Relaxed structures: Fm-3m Th(111) on Pmc21 AlGaN2(010) [wurtzite (10-10)]

3 cells of Th(111) on 2 of AlGaN2(010), with [11-2] along [10-1]; the film is strained by +2.1% and −4.5% in the plane and +0.6% along its normal. The learned potential PET-MAD placed the film on the substrate, for up to three pairs of terminations. DFT then relaxed up to 6 Å on each side of the interface, with the rest of the substrate held and the rest of the film rigid, and the same atoms of each slab alone.

The interface (Al16Ga16N32Th12), relaxed in r2SCAN+rVV10:
76
Lattice="3.1415 5.0877 0 -3.1415 5.0877 0 0 0 44.8" pbc="T T F"
N 0 1.965 7.036
N 0 7.053 7.036
Ga 0 0.17 7.25
Ga 0 5.258 7.25
Al -1.57 7.619 7.799
Al 1.572 7.619 7.799
N -1.57 4.422 7.905
N 1.571 4.422 7.905
N -1.571 6.983 9.641
N 1.57 6.983 9.641
Al -1.571 5.1 9.725
Al 1.571 5.1 9.725
N 0 4.499 10.55
N 0 9.587 10.55
Ga -0.001 2.53 10.568
Ga -0.001 7.618 10.568
Ga 0 0.002 12.408
N 0 1.963 12.437
Ga 0 5.09 12.408
N 0 7.051 12.437
Al -1.571 2.544 13.309
Al 1.571 2.544 13.309
N -1.571 4.433 13.346
N 1.571 4.433 13.346
Al -1.571 5.088 15.111
Al 1.571 5.088 15.111
N -1.571 6.976 15.074
N 1.571 6.976 15.074
Ga 0 2.546 16.012
N 0 4.507 15.983
Ga 0 7.634 16.012
N 0 9.595 15.983
Ga 0 0.002 17.843
Ga 0 5.09 17.843
N 0 1.963 17.872
N 0 7.051 17.872
Al -1.571 2.544 18.744
Al 1.571 2.544 18.744
N -1.571 4.433 18.781
N 1.571 4.433 18.781
Al -1.571 5.088 20.546
Al 1.571 5.088 20.546
N -1.571 6.976 20.509
N 1.571 6.976 20.509
Ga 0 2.546 21.448
N 0 4.507 21.418
Ga 0 7.634 21.448
N 0 9.595 21.418
N 0.007 1.959 23.299
Ga 0.004 5.093 23.273
Ga 3.135 5.092 23.275
N -0.001 7.049 23.302
Al -1.565 2.546 24.159
N -1.571 4.425 24.185
N 1.567 4.436 24.227
Al -1.569 7.628 24.191
Al -1.577 5.032 25.95
N -1.561 6.931 25.941
N 1.586 7.011 25.923
Al 1.561 5.125 25.991
N 0 4.54 26.947
Ga 0.026 7.606 26.925
N -0.017 9.635 26.922
Ga 0.017 2.51 26.951
Th -1.419 5.71 28.98
Th 1.726 4.153 29.069
Th 1.634 7.402 29.646
Th -0.153 0.551 32.196
Th -0.16 4.03 32.188
Th -0.251 7.376 32.203
Th 0.944 2.296 35.096
Th -2.198 3.992 35.096
Th 0.944 5.688 35.096
Th -0.702 2.678 37.902
Th 2.44 4.373 37.902
Th -0.702 6.069 37.902

The strained slab of Fm-3m Th(111) alone (Th12), relaxed in r2SCAN+rVV10:
12
Lattice="3.1415 5.0877 0 -3.1415 5.0877 0 0 0 21.6" pbc="T T F"
Th -1.38 2.426 6.429
Th 1.761 4.12 6.43
Th -1.379 5.816 6.43
Th -0.289 0.643 9.296
Th -0.29 4.036 9.297
Th -0.29 7.428 9.297
Th 0.937 2.327 12.19
Th -2.205 4.022 12.19
Th 0.937 5.718 12.19
Th -0.709 2.708 14.997
Th 2.433 4.404 14.997
Th -0.709 6.1 14.997
